Relaxed structures: Pm-3m VTc(100) on Cmc21 Al4CO4(010)

6 cells of VTc(100) on 1 of Al4CO4(010), with [010] along [100]; the film is strained by +0.7% and −4.6% in the plane and +1.1% along its normal. The learned potential PET-MAD placed the film on the substrate, for up to three pairs of terminations. DFT then relaxed up to 6 Å on each side of the interface, with the rest of the substrate held and the rest of the film rigid, and the same atoms of each slab alone.

The interface (40 Al, 10 C, 40 O, 24 Tc and 24 V atoms), relaxed in r2SCAN+rVV10:
138
Lattice="5.7319 0 0 0 9.0732 0 0 0 48" pbc="T T F"
O 2.862 0.694 7.392
C 5.728 2.744 7.906
Al 1.529 1.727 8.171
Al 4.195 1.728 8.17
Al 2.863 8.577 8.846
O 2.862 2.646 9.001
Al 0.001 4.031 9.213
O 1.36 0.247 9.273
O 4.367 0.248 9.272
O 2.864 7.087 9.823
O 1.375 4.737 10.113
O 4.356 4.735 10.115
Al 5.729 9.025 10.281
Al 2.865 3.7 10.39
Al 1.549 6.362 10.898
Al 4.18 6.361 10.898
O 5.731 1.394 11.332
C 5.729 7.387 11.297
O 2.864 5.92 12.105
C 2.865 2.945 12.185
Al 1.32 1.898 12.477
Al 4.411 1.9 12.478
Al 0 8.337 12.997
O 1.462 0.299 13.301
O 4.27 0.299 13.301
Al 2.866 4.527 13.343
O 0 2.708 13.364
O 1.462 4.835 14.421
O 4.27 4.835 14.421
O 0 7.245 14.358
Al 2.866 9.064 14.38
Al 0 3.8 14.725
Al 1.311 6.432 15.262
Al 4.421 6.432 15.262
O 2.866 1.405 15.51
C 2.866 7.48 15.518
C 0 2.943 16.455
O 0 5.942 16.463
Al 1.555 1.895 16.71
Al 4.177 1.895 16.71
Al 2.866 8.337 17.247
O 1.404 0.299 17.551
O 4.327 0.299 17.551
O 2.866 2.708 17.614
Al 0 4.527 17.593
O 2.866 7.245 18.608
Al 0 9.064 18.63
O 1.404 4.835 18.671
O 4.327 4.835 18.671
Al 2.866 3.8 18.975
Al 1.555 6.432 19.512
Al 4.177 6.432 19.512
O 0 1.405 19.76
C 0 7.48 19.768
C 2.866 2.943 20.705
O 2.866 5.942 20.713
Al 1.311 1.895 20.96
Al 4.421 1.895 20.96
Al 0 8.337 21.497
O 1.462 0.299 21.801
O 4.27 0.299 21.801
Al 2.866 4.527 21.843
O 0 2.708 21.864
O 1.462 4.835 22.921
O 4.27 4.835 22.921
O 0 7.245 22.858
Al 2.866 9.064 22.88
Al 0 3.792 23.224
Al 1.313 6.431 23.764
Al 4.418 6.432 23.763
C 2.866 7.488 23.994
O 2.864 1.325 24.117
C 5.73 2.872 24.926
O 5.731 5.897 24.966
Al 1.539 1.844 25.3
Al 4.188 1.845 25.301
Al 2.864 8.405 25.706
Al 5.729 4.428 26.051
O 1.369 0.28 26.179
O 4.357 0.281 26.18
O 2.863 2.607 26.236
O 2.862 7.134 26.877
O 1.408 4.7 27.121
O 4.317 4.7 27.121
Al 5.729 0.073 27.404
Al 2.862 3.663 27.631
Al 1.544 6.349 27.759
Al 4.179 6.349 27.76
C 5.728 7.317 28.174
O 2.861 5.992 28.95
V 5.725 7.791 30.033
V 5.724 1.388 30.227
V 2.858 1.994 30.191
V 2.859 4.565 30.315
V 5.724 4.806 30.412
V 2.859 7.447 30.393
Tc 1.437 0.112 31.681
Tc 4.279 0.112 31.681
Tc 1.414 3.15 31.711
Tc 4.302 3.15 31.711
Tc 1.407 6.173 31.801
Tc 4.309 6.173 31.801
V 2.858 1.617 33.233
V 5.724 1.607 33.256
V 2.858 4.627 33.317
V 5.724 4.65 33.338
V 2.858 7.692 33.316
V 5.724 7.71 33.266
Tc 1.425 0.12 34.755
Tc 4.29 0.12 34.755
Tc 1.424 3.128 34.759
Tc 4.291 3.128 34.759
Tc 1.425 6.167 34.782
Tc 4.291 6.167 34.782
V 2.857 1.624 36.319
V 5.723 1.624 36.319
V 2.857 4.648 36.319
V 5.723 4.648 36.319
V 2.857 7.672 36.319
V 5.723 7.672 36.319
Tc 1.425 0.113 37.787
Tc 4.291 0.113 37.787
Tc 1.425 3.137 37.787
Tc 4.291 3.137 37.787
Tc 1.425 6.162 37.787
Tc 4.291 6.162 37.787
V 2.857 1.625 39.378
V 5.723 1.625 39.378
V 2.857 4.65 39.378
V 5.723 4.65 39.378
V 2.857 7.674 39.378
V 5.723 7.674 39.378
Tc 1.429 0.117 40.712
Tc 4.295 0.117 40.712
Tc 1.429 3.142 40.712
Tc 4.295 3.142 40.712
Tc 1.429 6.166 40.712
Tc 4.295 6.166 40.712

The strained slab of Pm-3m VTc(100) alone (24 Tc and 24 V atoms), relaxed in r2SCAN+rVV10:
48
Lattice="5.7319 0 0 0 9.0732 0 0 0 24" pbc="T T F"
V 5.698 1.31 6.81
V 2.842 1.609 6.804
V 5.708 4.358 6.804
V 2.842 4.648 6.81
V 2.838 7.363 6.804
V 5.712 7.673 6.803
Tc 1.409 2.982 8.171
Tc 4.275 2.982 8.17
Tc 1.402 6 8.174
Tc 4.282 6 8.175
Tc 1.415 9.036 8.174
Tc 4.268 9.035 8.175
V 2.84 1.477 9.775
V 5.707 1.462 9.752
V 2.841 4.501 9.752
V 5.707 4.487 9.776
V 2.841 7.506 9.76
V 5.707 7.53 9.759
Tc 1.408 2.982 11.222
Tc 4.274 2.981 11.222
Tc 1.406 6.006 11.223
Tc 4.275 6.005 11.222
Tc 1.409 9.03 11.222
Tc 4.272 9.031 11.223
V 2.841 1.469 12.78
V 5.707 1.469 12.78
V 2.841 4.493 12.78
V 5.707 4.493 12.78
V 2.841 7.518 12.78
V 5.707 7.518 12.78
Tc 1.409 2.982 14.248
Tc 4.275 2.982 14.248
Tc 1.409 6.007 14.248
Tc 4.275 6.007 14.248
Tc 1.409 9.031 14.248
Tc 4.275 9.031 14.248
V 2.841 1.471 15.84
V 5.707 1.471 15.84
V 2.841 4.495 15.84
V 5.707 4.495 15.84
V 2.841 7.519 15.84
V 5.707 7.519 15.84
Tc 1.412 2.987 17.174
Tc 4.278 2.987 17.174
Tc 1.412 6.011 17.174
Tc 4.278 6.011 17.174
Tc 1.412 9.036 17.174
Tc 4.278 9.036 17.174

The interface (40 Al, 10 C, 40 O, 24 Tc and 24 V atoms), relaxed in r2SCAN+rVV10:
138
Lattice="5.7319 0 0 0 9.0732 0 0 0 48" pbc="T T F"
O 2.862 0.694 7.4
C 5.728 2.744 7.914
Al 1.529 1.727 8.179
Al 4.195 1.728 8.179
Al 2.863 8.577 8.855
O 2.862 2.646 9.009
Al 0.001 4.031 9.222
O 1.36 0.247 9.281
O 4.367 0.248 9.281
O 2.864 7.087 9.831
O 1.375 4.737 10.122
O 4.356 4.735 10.123
Al 5.729 9.025 10.29
Al 2.865 3.7 10.399
Al 1.549 6.362 10.906
Al 4.18 6.361 10.906
O 5.731 1.394 11.341
C 5.729 7.387 11.306
O 2.864 5.92 12.114
C 2.865 2.945 12.194
Al 1.32 1.898 12.485
Al 4.411 1.9 12.486
Al 0 8.337 13.006
O 1.462 0.299 13.309
O 4.27 0.299 13.309
O 0 2.708 13.373
Al 2.866 4.527 13.351
O 1.462 4.835 14.43
O 4.27 4.835 14.43
O 0 7.245 14.366
Al 2.866 9.064 14.388
Al 0 3.8 14.733
Al 1.311 6.432 15.271
Al 4.421 6.432 15.271
O 2.866 1.405 15.518
C 2.866 7.48 15.526
C 0 2.943 16.463
O 0 5.942 16.471
Al 1.555 1.895 16.719
Al 4.177 1.895 16.719
Al 2.866 8.337 17.256
O 1.404 0.299 17.559
O 4.327 0.299 17.559
O 2.866 2.708 17.623
Al 0 4.527 17.601
O 2.866 7.245 18.616
Al 0 9.064 18.638
O 1.404 4.835 18.68
O 4.327 4.835 18.68
Al 2.866 3.8 18.983
Al 1.555 6.432 19.521
Al 4.177 6.432 19.521
O 0 1.405 19.768
C 0 7.48 19.776
C 2.866 2.943 20.713
O 2.866 5.942 20.721
Al 1.311 1.895 20.969
Al 4.421 1.895 20.969
Al 0 8.337 21.506
O 1.462 0.299 21.809
O 4.27 0.299 21.809
O 0 2.708 21.873
Al 2.866 4.527 21.851
O 1.462 4.835 22.93
O 4.27 4.835 22.93
O 0 7.245 22.866
Al 2.866 9.064 22.888
Al 0 3.792 23.226
Al 1.315 6.435 23.771
Al 4.417 6.436 23.771
O 2.865 1.376 24.077
C 2.866 7.49 24.066
C 5.731 2.873 24.926
O 0 5.936 24.939
Al 1.557 1.864 25.278
Al 4.172 1.863 25.279
Al 2.866 8.316 25.833
Al 5.73 4.474 25.99
O 1.388 0.277 26.144
O 4.347 0.274 26.141
O 2.864 2.648 26.232
O 1.379 4.806 27.015
O 4.346 4.808 27.011
O 2.863 7.214 27.199
Al 0.001 9.046 27.25
Al 2.865 3.861 27.519
Al 1.505 6.322 27.992
Al 4.221 6.321 27.987
C 5.727 7.503 28.403
O 2.864 5.375 28.839
Tc 5.644 0.334 30.015
Tc 3.03 0.975 30.191
Tc 2.862 3.682 30.236
Tc 5.724 3.662 30.32
Tc 0.016 6.654 30.321
Tc 2.884 6.589 30.521
V 1.418 2.151 31.58
V 1.445 8.227 31.641
V 4.337 2.171 31.66
V 4.311 8.206 31.663
V 1.43 5.149 31.753
V 4.338 5.152 31.762
Tc 0.02 0.653 33.245
Tc 2.88 0.65 33.221
Tc 2.88 3.65 33.289
Tc 0.022 3.654 33.281
Tc 0.019 6.704 33.295
Tc 2.882 6.707 33.342
V 1.45 2.145 34.727
V 4.318 2.15 34.733
V 1.456 8.213 34.725
V 4.313 8.215 34.727
V 1.447 5.182 34.753
V 4.312 5.185 34.755
Tc 0.016 0.646 36.293
Tc 2.882 0.646 36.293
Tc 0.016 3.671 36.293
Tc 2.882 3.671 36.293
Tc 0.016 6.695 36.293
Tc 2.882 6.695 36.293
V 1.447 2.159 37.76
V 4.313 2.159 37.76
V 1.447 5.184 37.76
V 4.313 5.184 37.76
V 1.447 8.208 37.76
V 4.313 8.208 37.76
Tc 0.014 0.647 39.342
Tc 2.88 0.647 39.342
Tc 0.014 3.671 39.342
Tc 2.88 3.671 39.342
Tc 0.014 6.696 39.342
Tc 2.88 6.696 39.342
V 1.455 2.16 40.678
V 4.321 2.16 40.678
V 1.455 5.185 40.678
V 4.321 5.185 40.678
V 1.455 8.209 40.678
V 4.321 8.209 40.678

The strained slab of Pm-3m VTc(100) alone (24 Tc and 24 V atoms), relaxed in r2SCAN+rVV10:
48
Lattice="5.7319 0 0 0 9.0732 0 0 0 24" pbc="T T F"
Tc 0.016 0.443 6.852
Tc 2.882 0.651 6.852
Tc 0.013 3.467 6.852
Tc 2.879 3.676 6.852
Tc 0.015 6.491 6.852
Tc 2.881 6.7 6.852
V 1.446 2.059 8.175
V 4.312 2.06 8.176
V 1.447 5.084 8.175
V 4.313 5.084 8.175
V 1.446 8.108 8.175
V 4.312 8.109 8.175
Tc 0.013 0.543 9.772
Tc 2.879 0.552 9.772
Tc 0.013 3.567 9.772
Tc 2.879 3.577 9.772
Tc 0.013 6.591 9.772
Tc 2.879 6.601 9.772
V 1.447 2.06 11.228
V 4.312 2.06 11.228
V 1.447 5.084 11.228
V 4.312 5.084 11.228
V 1.447 8.108 11.228
V 4.313 8.108 11.228
Tc 0.013 0.547 12.787
Tc 2.879 0.547 12.787
Tc 0.013 3.572 12.787
Tc 2.879 3.572 12.787
Tc 0.013 6.596 12.787
Tc 2.879 6.596 12.787
V 1.444 2.06 14.255
V 4.31 2.06 14.255
V 1.444 5.085 14.255
V 4.31 5.085 14.255
V 1.444 8.109 14.255
V 4.31 8.109 14.255
Tc 0.011 0.548 15.837
Tc 2.877 0.548 15.837
Tc 0.011 3.573 15.837
Tc 2.877 3.573 15.837
Tc 0.011 6.597 15.837
Tc 2.877 6.597 15.837
V 1.452 2.062 17.173
V 4.318 2.062 17.173
V 1.452 5.086 17.173
V 4.318 5.086 17.173
V 1.452 8.11 17.173
V 4.318 8.11 17.173
